Relaxed structures: bilayer MoMnTeO6

The layers stand free in vacuum.

One layer alone (2 Mn, 2 Mo, 12 O and 2 Te atoms), relaxed in r2SCAN+rVV10:
18
Lattice="5.0758 0 0 0 5.2873 0 0 0 32.4" pbc="T T F"
O 1.733 1.102 16.832
O 3.343 4.186 16.832
Mo 2.538 0 17.855
Te 0 2.644 18.397
O 3.844 0.969 18.775
O 1.232 4.319 18.775
O 1.1 1.727 19.64
O 3.976 3.56 19.64
Mn 0 0 20.418
Mn 2.538 2.644 20.872
O 3.639 0.916 21.649
O 1.437 4.371 21.649
O 1.307 1.677 22.514
O 3.768 3.611 22.514
Te 2.538 0 22.893
Mo 0 2.644 23.434
O 4.273 1.54 24.457
O 0.803 3.747 24.457
